Relaxed structures: Pt3Ba on amorphous SiO2

The learned potential PET-MAD made the oxide and the electrode by melting and quenching. DFT then relaxed the atoms toward forces of 0.1 eV/Å.

A periodic stack of oxide and electrode (Ba11O68Pt34Si34), relaxed in r2SCAN:
147
Lattice="10.5 0 0 0 10.5 0 0 0 25.4332" pbc="T T T"
O 8.51 3.585 0.138
O 1.972 5.954 0.123
O 3.953 7.969 0.143
Si 2.375 7.538 0.208
O 6.542 8.203 0.353
O 8.928 9.345 0.509
Si 2.892 2.819 0.707
Si 5.126 8.978 0.664
O 6.659 1.826 0.974
Si 7.904 8.317 1.24
Si 8.031 2.614 1.374
O 2.25 1.596 1.531
O 8.711 6.919 1.545
O 1.769 8.353 1.46
O 3.336 3.991 1.716
O 9.171 1.516 1.774
O 4.988 9.303 2.239
O 7.611 3.565 2.619
O 7.415 8.728 2.721
O 0.056 9.758 2.785
Si 1.544 9.056 2.927
Si 9.835 0.717 3.065
Si 2.107 1.406 3.144
Si 8.826 6.509 3.11
Si 3.564 4 3.317
O 2.481 10.334 3.372
Si 5.958 8.894 3.496
O 0.568 1.648 3.59
O 5.145 4.1 3.582
O 9.863 5.292 3.573
O 7.39 6.148 3.788
O 3.009 2.55 3.87
Si 6.567 3.398 3.864
O 2.793 5.289 3.883
O 1.924 7.867 3.966
O 6.382 1.842 4.146
O 8.702 0.566 4.17
O 9.557 7.532 4.216
O 5.195 7.714 4.258
O 6.353 9.92 4.661
Si 2.396 6.553 4.826
Si 7.27 0.731 4.945
Si 10.073 6.152 5
O 7.142 4.039 5.252
Si 7.346 5.656 5.359
O 1.028 6.112 5.634
O 3.517 6.78 5.939
O 8.854 5.803 6.032
Si 5.005 7.607 5.981
O 6.223 6.374 6.218
O 7.504 0.929 6.487
Ba 7.564 9.011 7.643
Ba 7.72 2.936 8.091
Ba 2.379 1.226 9.419
Ba 2.582 6.225 9.747
Pt 9.982 7.632 9.753
Pt 5.548 4.758 10.033
Pt 10.059 4.928 10.004
Pt 7.725 6.246 9.965
Pt 5.598 10.096 10.001
Pt 9.829 10.333 9.97
Pt 5.37 2.147 10.327
Pt 9.899 2.345 10.479
Pt 7.709 8.781 10.694
Pt 7.632 0.983 11.164
Pt 7.834 3.871 11.187
Pt 1.094 9.011 11.318
Pt 1.335 3.671 11.569
Pt 3.945 3.644 11.923
Pt 0.923 1.042 12.332
Ba 5.655 6.755 12.392
Ba 9.84 6.472 12.554
Ba 4.149 10.423 12.605
Pt 9.256 9.886 12.761
Pt 6.291 2.671 12.902
Pt 2.511 7.65 12.92
Pt 8.998 2.421 13.236
Pt 2.522 5.16 13.506
Pt 2.579 2.537 14.004
Pt 0.989 9.443 14.115
Pt 7.257 0.402 14.166
Pt 7.637 4.523 14.187
Pt 7.813 8.315 14.346
Pt 4.901 4.234 14.606
Pt 0.135 4.167 14.764
Pt 0.322 1.433 14.975
Pt 5.007 1.508 15.079
Pt 1.096 6.853 15.145
Pt 3.827 7.002 15.137
Pt 5.492 9.252 15.293
Pt 6.327 6.463 15.411
Pt 9.075 6.272 15.466
Ba 7.814 2.764 16.385
Ba 2.834 10.019 16.366
Ba 9.354 9.385 16.498
Ba 2.576 4.227 16.691
O 4.761 4.647 19.221
O 3.424 9.842 19.189
O 3.476 2.171 19.304
O 8.029 0.477 19.383
O 5.064 7.446 19.394
O 5.996 2.357 19.743
O 10.109 9.261 19.686
Si 4.645 8.947 19.882
O 5.762 10.135 19.882
Si 3.098 0.752 20.02
Si 4.601 3.188 19.964
O 1.496 0.702 20.198
Si 6.662 0.953 20.175
Si 5.035 5.991 20.167
Si 8.761 9.922 20.4
Si 0.534 10.073 20.819
O 6.369 5.611 21.07
O 7.707 8.901 21.082
O 3.77 6.006 21.197
O 3.908 0.742 21.438
O 4.131 8.7 21.405
O 9.698 0.235 21.492
O 4.115 3.482 21.489
O 7.231 1.182 21.673
O 1.283 9.134 21.876
Si 3.783 4.849 22.351
Si 4.261 9.96 22.421
Si 7.072 8.774 22.605
Si 6.457 5.787 22.729
O 6.367 7.379 22.879
O 5.832 9.839 22.872
O 8.605 3.034 22.989
Si 7.634 1.748 23.145
O 2.383 4.884 23.132
O 5.085 5.113 23.304
O 8.415 8.861 23.488
Si 1.571 9.355 23.468
O 3.067 10.032 23.525
O 7.764 5.316 23.558
O 6.205 2.001 23.857
Si 8.848 4.207 24.105
O 10.361 4.835 24.11
O 0.289 10.105 24.132
O 8.439 0.791 24.167
O 1.696 7.965 24.226
Si 1.461 4.818 24.49
Si 9.199 9.907 24.451
O 1.767 3.372 25.128
Si 5.565 1.499 25.271
O 4.194 2.333 25.335
O 5.176 10.425 25.354

A periodic stack of oxide and electrode (Ba11O68Pt34Si34), relaxed in r2SCAN:
147
Lattice="10.5 0 0 0 10.5 0 0 0 26.2764" pbc="T T T"
O 1.126 6.132 0.008
O 2.494 3.865 0.432
O 5.037 8.758 0.775
Si 6.461 8.019 0.934
O 9.867 7.909 1.089
Si 4.026 9.939 1.204
Si 0.29 6.601 1.33
O 7.594 9.105 1.293
O 1.396 1.686 1.709
O 9.898 5.299 1.735
Si 2.265 3.077 1.845
O 2.779 9.179 1.91
O 9.73 10.497 1.864
Si 9.059 9.025 1.969
O 4.822 0.539 2.067
O 6.318 6.894 2.136
Si 0.029 1.255 2.515
O 9.685 2.671 2.61
O 3.662 2.796 2.576
O 1.262 7.079 2.556
O 1.408 4.044 2.82
Si 10.29 4.174 2.849
O 3.786 6.889 2.911
Si 2.551 7.957 2.935
Si 4.531 1.602 3.25
Si 5.291 7.268 3.33
O 8.866 8.495 3.499
O 5.468 8.901 3.597
O 5.89 2.256 3.819
O 0.416 0.711 3.991
O 9.918 4.823 4.256
O 3.628 0.781 4.357
O 2.508 8.686 4.388
O 7.305 4.562 4.603
O 5.498 6.99 4.971
Si 6.506 3.164 5.069
Si 8.709 8.399 5.116
Si 5.696 8.65 5.21
Si 3.078 9.993 5.187
Si 8.697 5.127 5.255
O 8.723 6.787 5.542
Si 0.233 0.316 5.556
O 7.224 8.954 5.639
O 7.68 2.21 5.72
O 9.829 9.431 5.709
O 4.48 9.452 5.97
O 5.334 3.466 6.086
O 1.794 10.494 6.074
O 10.154 1.602 6.34
O 9.008 4.26 6.606
Si 8.811 2.519 6.95
Ba 3.863 5.271 7.119
Ba 5.678 1.218 7.693
Ba 8.177 5.882 8.759
Pt 8.439 1.965 9.072
Pt 3.241 7.6 9.277
Ba 0.971 0.868 9.427
Pt 0.77 7.803 9.555
Pt 4.331 3.124 9.789
Pt 5.034 5.7 9.844
Pt 7.251 10.224 10.123
Pt 5.461 8.377 10.375
Pt 4.756 0.452 10.468
Pt 9.392 3.822 10.638
Pt 9.51 9.205 10.597
Ba 1.918 5.083 10.95
Pt 9.015 1.28 11.56
Pt 2.996 1.853 11.699
Ba 6.396 3.327 11.987
Pt 5.202 6.743 12.345
Ba 8.437 6.775 12.275
Ba 2.495 8.895 12.287
Pt 0.77 1.366 13.052
Pt 9.728 9.68 13.126
Pt 9.86 3.686 13.185
Ba 6.315 10.212 13.425
Pt 2.197 3.516 13.599
Pt 3.491 5.676 14.085
Pt 0.85 5.547 14.336
Pt 3.077 1.194 14.431
Pt 8.944 1.574 14.435
Pt 4.582 3.364 14.577
Pt 6.148 5.513 14.614
Pt 8.76 5.276 14.942
Pt 10.08 7.698 14.942
Pt 4.852 7.77 14.938
Pt 1.05 10.031 15.088
Pt 2.196 7.643 15.169
Pt 7.088 3.196 15.287
Pt 7.477 7.679 15.256
Pt 8.897 9.821 15.734
Pt 3.585 9.721 15.905
Pt 5.249 1.277 15.963
Ba 0.614 2.752 16.232
Pt 7.616 1.104 16.841
Ba 6.114 9.02 17.725
O 10.498 3.223 18.891
O 2.25 2.152 19.693
O 4.734 0.912 19.911
O 5.826 5.732 19.869
Si 0.662 2.152 20.004
O 8.337 4.299 20.036
O 0.105 0.637 20.055
Si 9.943 4.189 20.135
O 10.304 8.358 20.068
Si 3.707 2.141 20.376
O 4.378 3.589 20.387
O 0.01 5.692 20.42
Si 7.291 5.418 20.577
O 8.148 6.793 20.653
Si 9.754 7.057 20.881
Si 10.457 9.764 20.903
Si 5.054 4.875 21.08
O 0.138 3.144 21.215
Si 4.637 0.286 21.435
O 3.914 9.336 21.49
O 1.279 9.613 21.837
O 9.08 9.777 21.805
O 3.591 1.494 21.895
O 6.509 4.713 21.867
O 3.952 5.523 22.048
O 6.002 0.319 22.293
O 9.884 7.434 22.487
Si 2.645 9.09 22.508
O 2.572 7.532 22.92
Si 8.945 8.675 23.025
O 7.501 7.976 23.283
O 10.181 1.606 23.363
Si 3.609 6.374 23.39
O 2.986 9.943 23.822
Si 6.122 0.465 23.92
O 4.999 7.069 23.878
O 7.596 1.051 24.293
O 9.367 9.606 24.308
Si 9.201 0.746 24.402
O 4.829 1.319 24.421
Si 6.279 7.934 24.356
O 2.904 5.419 24.507
O 2.119 1.777 24.603
Si 0.573 2.247 24.621
O 5.909 9.497 24.563
Si 3.329 0.721 24.742
O 0.687 3.864 24.836
Si 1.808 4.826 25.574
O 10.021 1.452 25.669
O 6.776 7.328 25.779
O 3.359 0.2 26.247

A periodic stack of oxide and electrode (Ba11O68Pt34Si34), relaxed in r2SCAN:
147
Lattice="10.5 0 0 0 10.5 0 0 0 26.4425" pbc="T T T"
Si 2.507 4.983 0.147
Si 0.997 9.239 0.135
O 0.157 1.822 0.239
O 0.419 7.762 0.319
Si 10.318 6.304 0.603
O 0.989 5.186 0.696
O 3.346 4.082 1.225
O 5.823 7.96 1.233
Si 3.404 2.44 1.319
O 0.872 10.129 1.484
Si 0.635 1.233 1.69
O 9.415 6.461 1.913
O 2.037 1.945 2.03
O 4.653 1.788 2.096
O 6.447 10.353 2.336
Si 6.259 8.74 2.588
O 10.023 1.508 2.834
Si 5.719 1.099 3.106
O 7.702 8.152 3.115
Si 8.916 7.078 3.313
O 6.645 2.346 3.609
O 4.966 8.532 3.577
O 8.311 5.802 4.095
O 10.24 7.558 4.168
O 2.717 10.212 4.253
Si 9.927 1.994 4.391
O 9.981 3.631 4.406
O 5.191 0.373 4.488
O 3.242 2.241 4.584
Si 4.183 9.564 4.594
O 4.352 4.692 4.653
O 1.831 5.815 4.788
O 0.714 1.348 5.117
Si 7.146 2.613 5.149
Si 9.087 4.795 5.096
Si 2.325 1.01 5.23
O 8.494 1.635 5.15
Si 0.639 6.826 5.346
Si 4.167 3.228 5.446
Si 3.157 5.354 5.6
O 7.773 4.024 5.714
O 5.654 2.657 5.934
O 10.053 5.744 6.014
O 4.042 8.873 6.035
O 1.421 7.873 6.294
O 3.151 3.963 6.543
O 3.598 6.492 6.634
O 2.739 0.831 6.736
Si 2.976 8.031 7.086
Ba 6.119 5.573 7.624
Ba 5.111 0.442 8.106
Ba 0.927 0.583 8.689
Pt 3.166 8.444 9.267
Pt 8.153 1.185 9.404
Ba 2.023 5.443 9.505
Pt 8.112 9.086 9.588
Pt 5.394 3.323 9.729
Pt 7.91 3.791 9.731
Pt 5.744 8.051 9.684
Pt 7.873 6.453 9.893
Pt 3.4 0.285 10.714
Pt 3.127 2.811 10.727
Pt 9.74 2.513 11.095
Pt 9.763 5.087 11.09
Pt 9.827 7.778 11.118
Pt 9.659 10.362 11.203
Pt 1.637 8.941 11.674
Pt 4.283 8.52 11.779
Ba 6.335 0.955 11.925
Ba 5.731 5.265 12.078
Pt 6.943 8.188 12.094
Pt 1.274 1.104 12.18
Pt 1.226 3.761 12.401
Pt 1.195 6.418 12.406
Pt 8.823 6.4 13.179
Pt 9.342 1.226 13.527
Pt 3.308 2.446 13.487
Pt 9.342 3.86 13.727
Pt 3.017 10.311 13.741
Pt 2.972 5.053 13.948
Pt 2.934 7.665 13.988
Ba 10.41 9.015 14.331
Pt 5.187 9.025 14.41
Pt 7.375 2.48 14.795
Pt 7.384 7.719 14.831
Pt 7.467 10.36 14.835
Pt 5.066 1.107 14.917
Pt 5.024 3.763 15.009
Pt 7.328 5.111 14.974
Pt 5.003 6.409 15.02
Ba 1.244 1.984 15.426
Ba 0.372 5.708 15.515
Ba 5.916 8.935 17.274
Ba 6.405 3.111 17.497
O 7.477 0.916 19.203
O 9.829 2.232 19.514
O 10.083 10.038 19.782
Si 9.058 0.817 19.854
O 0.073 7.357 19.992
O 0.545 4.615 20.17
Si 10.266 3.26 20.697
Si 6.82 0.845 20.794
Si 10.345 8.771 20.809
O 5.905 9.978 20.753
Si 0.586 6.088 20.9
O 8.379 0.828 21.35
O 8.968 3.794 21.55
O 2.071 6.475 21.451
O 0.654 2.381 21.747
O 3.888 8.392 21.73
O 8.978 8.643 21.661
O 1.197 8.91 21.75
O 6.039 1.855 21.827
Si 5.229 9.234 22.067
O 10.066 6.049 22.165
Si 2.41 7.885 22.218
O 6.457 8.294 22.6
Si 9.349 4.752 22.824
Si 8.025 8.659 22.956
O 4.786 10.438 23.072
Si 5.363 1.461 23.274
Si 0.504 2.489 23.368
O 7.988 10.113 23.637
O 4.291 2.579 23.707
O 0.022 4.011 23.672
O 8.071 5.145 23.723
O 2.454 7.642 23.826
O 9.881 1.565 24.046
O 1.86 2.009 24.062
O 8.626 7.652 24.05
O 6.349 1.367 24.552
Si 3.111 2.683 24.813
Si 8.191 6.325 24.848
Si 7.321 0.164 25.005
O 4.711 8.005 25.138
O 2.668 4.196 25.17
Si 3.139 7.767 25.304
O 0.158 9.997 25.421
Si 9.931 0.94 25.531
O 6.846 6.664 25.655
O 9.359 5.858 25.834
O 6.702 9.407 25.768
O 8.406 0.779 26.012
Si 6.017 7.995 26.078
O 2.523 9.047 26.08
O 3.469 1.925 26.202
O 3.038 6.467 26.261

A periodic stack of oxide and electrode (Ba11O68Pt34Si34), relaxed in r2SCAN:
147
Lattice="10.5 0 0 0 10.5 0 0 0 25.8811" pbc="T T T"
Si 7.531 4.114 0.111
O 6.213 5.035 0.202
O 0.146 2.835 0.593
Si 4.733 5.457 0.691
O 8.842 4.803 0.763
O 7.302 2.737 0.925
O 8.457 9.006 0.887
O 2.698 2.353 1.06
O 0.894 5.279 1.248
Si 10.204 4.183 1.371
O 4.746 6.892 1.444
Si 3.662 8.095 1.486
O 4.17 4.383 1.748
O 2.214 7.5 1.897
O 5.081 1.907 1.969
Si 3.782 2.864 2.133
O 10.083 7.319 2.209
Si 9.321 8.742 2.219
Si 6.598 2.329 2.318
Si 1 6.534 2.276
O 10.454 9.852 2.482
O 4.093 9.205 2.556
O 7.504 1.189 3.041
O 10.016 3.905 2.971
O 6.489 3.59 3.37
O 8.261 8.895 3.439
O 1.254 1.301 3.46
O 3.247 2.864 3.664
O 7.604 6.366 3.659
O 1.153 5.833 3.751
Si 0.385 0.015 3.895
Si 4.558 9.39 4.096
Si 7.322 7.886 4.242
O 4.982 0.424 4.333
Si 0.249 4.575 4.261
O 5.817 8.371 4.354
Si 8.124 1.122 4.552
Si 2.077 2.167 4.556
O 9.586 0.565 4.677
Si 6.734 3.456 4.97
O 1.074 9.554 4.969
O 8.168 2.668 5.1
O 1.115 3.449 5.064
Si 8.119 5.894 5.153
O 3.471 9.037 5.199
O 9.593 5.216 5.25
O 7.165 0.359 5.603
O 2.467 1.145 5.748
O 5.611 2.562 5.683
O 7.008 4.86 5.72
O 7.928 7.431 5.749
Si 5.602 0.915 5.779
Si 2.313 9.864 6.107
O 4.965 0.321 7.061
Ba 9.117 3.49 7.715
Ba 5.737 8.6 8.084
Pt 2.365 9.086 8.254
Ba 9.927 8.939 8.597
Ba 2.587 5.637 8.692
Ba 3.769 1.363 9.125
Pt 7.023 5.458 9.327
Pt 6.727 2.695 9.505
Pt 9.57 5.936 9.911
Pt 9.069 1.772 10.208
Pt 0.353 3.708 10.283
Pt 4.856 4.276 10.303
Pt 6.975 0.243 10.503
Pt 5.129 6.928 10.521
Pt 7.674 7.67 10.571
Pt 2.754 8.113 10.672
Pt 1.007 1.193 10.913
Pt 9.427 9.988 11.322
Pt 2.595 3.378 11.533
Pt 1.32 5.873 11.477
Pt 4.883 9.364 11.474
Ba 7.827 4.253 12.015
Pt 9.876 7.549 12.115
Pt 3.292 0.87 12.185
Pt 1.285 9.476 12.411
Pt 3.937 5.474 12.491
Pt 7.19 9.073 12.705
Pt 5.889 0.917 12.993
Pt 4.46 3.035 13.416
Pt 2.414 7.4 13.542
Ba 0.036 1.907 13.625
Pt 5.213 7.495 13.642
Pt 2.073 4.488 14.069
Pt 7.836 6.951 14.111
Pt 0.005 6.195 14.24
Pt 6.024 5.047 14.371
Pt 9.823 8.98 14.39
Pt 7.943 0.217 14.647
Pt 6.82 2.577 14.749
Ba 3.961 10.036 14.862
Pt 8.482 4.532 15.223
Pt 0.412 4.15 15.999
Ba 3.815 5.502 16.18
Ba 9.203 7.226 16.803
Ba 8.747 1.917 17.043
O 5.04 4.179 18.741
O 2.741 2.431 19.681
O 7.617 3.249 19.672
O 10.407 3.459 19.826
Si 3.845 3.677 19.831
Si 6.227 4.128 19.952
O 2.559 4.724 20.068
Si 1.511 3.426 20.278
O 6.677 5.623 20.431
O 9.267 1.216 20.485
Si 9.016 2.839 20.493
O 0.178 9.382 20.528
O 8.739 7.266 20.576
O 5.064 3.498 20.966
Si 9.786 8.246 21.346
Si 9.954 0.098 21.438
Si 7.519 6.569 21.447
O 1.362 3.082 21.862
O 8.682 3.214 22.013
O 6.688 7.78 22.136
O 8.943 9.469 22.099
O 0.139 7.336 22.375
O 8.147 5.695 22.645
O 0.303 0.729 22.674
O 2.412 5.122 22.976
Si 1.339 3.943 23.219
Si 8.768 4.308 23.196
O 10.333 4.474 23.536
O 3.297 7.472 23.53
Si 6.319 8.546 23.518
O 4.949 9.485 23.451
Si 0.391 7.681 23.955
O 1.142 9.117 23.988
Si 0.523 0.09 24.174
Si 2.716 6.126 24.187
O 7.405 9.398 24.309
O 7.889 3.804 24.441
O 1.893 3.245 24.549
Si 4.239 8.392 24.451
O 5.644 7.519 24.612
O 9.467 7.828 24.694
O 1.259 6.591 24.751
O 9.605 10.494 24.931
O 1.485 0.87 25.177
Si 8.714 9.18 25.191
O 3.674 5.54 25.335
Si 1.554 2.336 25.835
O 3.591 8.769 25.878

A periodic stack of oxide and electrode (Ba11O68Pt34Si34), relaxed in r2SCAN:
147
Lattice="10.5 0 0 0 10.5 0 0 0 25.6798" pbc="T T T"
Si 1.311 0.696 0.199
O 6.491 4.826 0.38
Si 1.343 6.367 0.47
O 1.928 2.094 0.832
Si 1.009 3.453 0.891
O 8.28 9.734 0.875
O 5.309 8.279 1.017
O 1.592 4.923 1.179
O 1.499 10.017 1.293
O 0.867 7.457 1.584
Si 6.359 5.449 1.836
O 7.582 6.571 2.035
O 10.392 3.284 2.077
O 4.836 5.985 2.053
Si 4.611 7.589 2.291
Si 1.619 8.725 2.271
Si 8.241 10.181 2.405
O 7.037 0.818 2.534
O 3.128 8.191 2.508
O 9.662 0.361 2.813
O 6.908 4.627 3.179
Si 8.003 5.864 3.472
O 7.93 8.991 3.469
Si 10.288 3.901 3.568
O 9.53 5.334 3.6
O 5.416 7.899 3.636
O 0.959 9.214 3.693
Si 0.242 0.147 4.011
Si 6.366 1.078 3.953
O 1.445 1.281 4.121
O 4.951 1.822 4.205
O 1.301 3.925 4.236
Si 6.757 8.288 4.441
O 9.461 2.91 4.535
O 6.104 10.087 4.632
O 7.588 6.84 4.697
O 7.379 1.708 5.028
Si 1.673 2.58 5.083
O 9.899 0.411 5.4
Si 4.486 1.86 5.798
O 3.117 2.692 5.801
Si 9.669 1.975 5.859
O 6.182 8.361 6.117
O 4.365 0.295 6.319
Si 5.753 9.921 6.282
O 0.649 2.488 6.369
Si 7.107 1.782 6.658
O 5.671 2.58 6.689
O 6.845 0.253 7.138
O 8.595 2.282 7.054
Ba 6.543 6.401 8.161
Ba 1.593 4.146 8.573
Pt 0.425 9.213 9.731
Pt 9.158 7.204 9.839
Pt 3 9.956 9.777
Pt 5.69 3.77 10.025
Pt 4.821 8.057 10.144
Pt 3.74 1.984 10.184
Pt 8.212 4.629 10.333
Pt 2.204 7.447 10.289
Pt 5.493 0.119 10.432
Pt 3.934 5.499 10.51
Pt 7.433 8.911 10.486
Pt 1.263 1.085 10.662
Pt 9.201 0.313 10.836
Pt 0.19 5.462 10.919
Pt 7.394 2.137 11.011
Pt 9.947 2.867 11.229
Pt 2.082 3.581 11.458
Ba 6.462 6.549 12.222
Pt 2.27 6.092 12.533
Ba 10.143 8.518 12.738
Pt 6.758 0.008 12.772
Ba 3.368 9.564 12.798
Ba 5.003 2.985 13.12
Pt 9.005 1.235 13.426
Pt 1.003 1.949 13.36
Ba 9.374 4.488 13.709
Pt 2.168 4.153 14.314
Pt 3.966 6.362 14.582
Pt 5.837 8.24 14.929
Pt 1.392 6.631 14.966
Pt 8.1 9.756 14.975
Pt 5.2 0.341 15.104
Pt 2.85 1.422 15.194
Pt 6.281 5.482 15.162
Pt 8.337 7.009 15.232
Pt 0.188 0.434 15.436
Pt 10.345 8.473 15.979
Pt 0.403 2.987 16.061
Ba 7.743 2.087 16.449
Pt 10.219 5.631 16.664
Ba 2.896 8.934 16.752
Ba 3.384 4.621 17.213
Ba 7.334 7.542 17.885
Si 0.049 3.858 18.132
O 2.96 6.922 18.404
O 7.064 5.185 18.635
O 1.371 3.197 19.035
O 9.347 3.862 19.306
Si 8.153 4.91 19.74
Si 2.538 7.048 19.918
O 8.851 6.396 20.134
O 2.615 0.905 20.181
Si 1.586 2.215 20.308
O 0.972 6.87 20.337
O 9.772 8.889 20.345
O 2.929 8.637 20.352
O 0.157 1.347 20.462
O 3.288 5.779 20.693
Si 10.005 7.307 20.831
Si 10.188 10.353 21.031
O 7.459 4.313 21.107
Si 2.559 10.034 21.097
O 2.273 3.292 21.419
O 8.773 0.174 21.741
O 4.842 3.835 21.7
Si 3.347 4.529 21.74
O 1.067 9.912 21.779
Si 6.416 3.61 22.105
O 6.88 2.023 22.246
O 9.881 7.039 22.445
O 3.524 10.289 22.369
Si 8.178 1.225 22.806
O 9.406 2.239 23.196
O 3.094 5.329 23.181
O 2.624 8.096 23.445
O 6.571 4.229 23.582
Si 3.078 9.651 23.788
Si 3.321 6.712 24.01
Si 9.579 6.955 24.037
O 7.913 0.37 24.168
O 4.897 7.042 24.236
O 8.391 5.898 24.421
O 2.007 0.127 24.528
O 9.343 8.508 24.489
O 6.841 8.604 24.632
O 4.378 9.598 24.734
Si 9.694 2.501 24.764
Si 7.512 4.584 24.825
O 0.34 6.407 24.895
Si 8.139 9.473 24.97
O 0.381 3.552 25.072
Si 5.347 8.356 25.088
O 8.364 3.268 25.305
O 10.257 1.12 25.493
O 2.804 6.671 25.55

A periodic stack of oxide and electrode (Ba11O68Pt34Si34), relaxed in r2SCAN:
147
Lattice="10.5 0 0 0 10.5 0 0 0 24.3367" pbc="T T T"
Si 3.655 5.974 0.233
Si 6.47 4.921 0.325
O 8.838 2.737 0.382
O 2.755 4.622 0.377
O 5.133 5.673 0.76
O 5.325 9.872 0.776
O 7.906 10.089 0.803
Si 3.943 0.245 0.893
Si 0.135 7.17 1.038
O 0.789 2.914 1.135
O 0.46 5.585 1.094
O 9.028 7.296 1.146
O 3.073 7.115 1.177
O 2.71 9.757 1.184
Si 1.49 4.379 1.363
O 7.532 5.113 1.529
Si 9.805 2.478 1.656
Si 2.521 8.37 2.006
O 4.035 1.362 2.089
O 0.929 8.068 2.143
O 9.668 0.923 2.196
Si 8.18 0.203 2.275
Si 8.195 6.427 2.26
O 7.191 1.485 2.438
O 9.352 3.486 2.826
O 6.946 7.331 2.791
O 1.947 4.372 2.9
O 3.368 8.549 3.336
O 5.527 3.286 3.353
O 9.225 6.193 3.444
Si 4.365 2.075 3.522
O 7.845 9.694 3.501
Si 6.712 2.193 3.803
Si 7.147 8.285 4.091
O 3.008 2.476 4.314
O 5.5 1.227 4.445
Si 9.351 3.496 4.447
Si 1.909 3.74 4.384
O 8.009 2.49 4.747
O 0.435 3.031 4.748
O 5.656 8.418 4.783
Si 3.96 8.514 4.854
O 0.591 6.7 4.996
O 8.206 7.664 5.144
Si 9.424 6.43 5.199
O 8.969 4.762 5.325
O 2.423 4.868 5.366
O 3.319 7.159 5.511
O 3.623 9.881 5.573
Ba 1.384 0.407 6.044
Si 1.846 6.369 6.061
Ba 5.337 5.498 6.62
Ba 5.537 0.145 7.174
Pt 9.755 6.422 7.588
Pt 1.572 7.72 8.023
Pt 1.562 5.041 8.055
Pt 1.404 2.458 8.573
Pt 7.381 6.434 8.584
Pt 3.778 3.728 8.823
Pt 1.388 10.242 8.824
Pt 3.705 6.374 8.996
Pt 3.707 8.979 8.995
Ba 8.876 3.676 9.15
Pt 3.583 1.145 9.269
Ba 9.037 8.943 9.474
Pt 5.696 2.431 10.225
Pt 5.686 5.043 10.23
Pt 5.641 7.714 10.305
Pt 5.566 10.287 10.44
Pt 0.005 1.204 10.515
Pt 7.756 1.105 11.317
Ba 1.962 4.135 11.305
Ba 2.146 8.588 11.487
Pt 7.616 6.378 11.578
Pt 7.479 3.732 11.833
Pt 7.378 8.996 11.89
Pt 4.04 1.199 12.087
Pt 4.57 6.41 12.334
Pt 4.898 3.73 12.587
Pt 9.566 2.47 12.773
Pt 9.547 10.288 12.755
Pt 9.453 5.063 13.009
Pt 9.405 7.702 13.021
Pt 1.31 1.114 13.061
Pt 0.965 6.41 13.996
Ba 6.464 0.967 14.056
Pt 3.266 2.491 14.227
Pt 0.915 3.748 14.157
Pt 3.302 5.073 14.245
Pt 0.906 9.034 14.172
Pt 3.326 10.273 14.179
Pt 3.37 7.743 14.274
Ba 6.697 6.228 14.443
Ba 0.714 1.075 15.979
Ba 1.976 6.332 16.712
O 7.471 9.986 18.402
O 9.35 1.366 18.721
O 1.676 1.66 18.935
O 6.622 7.111 18.873
O 6.892 2.167 19.155
O 4.332 2.369 19.167
Si 7.859 0.868 19.273
Si 6.999 8.651 19.289
O 1.204 5.609 19.504
Si 0.163 1.732 19.616
O 5.768 4.608 19.566
Si 2.974 1.989 19.943
Si 5.673 2.996 19.86
Si 6.402 6.009 20.129
O 10.494 3.256 20.212
O 5.93 9.353 20.354
O 8.138 8.482 20.488
Si 1.204 4.29 20.56
O 2.995 7.185 20.628
O 0.229 0.559 20.693
O 2.523 3.375 20.67
O 7.796 5.563 20.846
Si 1.506 6.618 20.819
O 7.855 0.493 20.879
O 3.263 0.828 21.029
O 5.465 6.808 21.197
O 0.57 7.848 21.237
Si 7.244 9.548 21.383
O 5.516 2.764 21.479
O 1.288 5.327 21.829
Si 4.097 7.454 21.802
Si 0.187 0.372 22.283
O 7.88 2.743 22.291
O 3.937 9.029 22.25
Si 8.356 5.66 22.378
Si 3.176 10.471 22.413
O 8.983 7.1 22.597
Si 10.215 8.094 22.613
O 9.681 9.644 22.635
O 1.607 10.289 22.742
Si 6.382 2.52 22.838
O 9.479 4.531 22.796
O 10.338 1.847 22.853
O 6.9 9.166 22.904
O 3.7 6.529 23.056
Si 9.204 2.97 23.164
O 7.074 5.6 23.331
O 6.346 1.026 23.396
O 3.71 0.814 23.708
O 0.595 7.764 23.919
O 6.04 3.439 24.128
Si 6.618 10.151 24.176
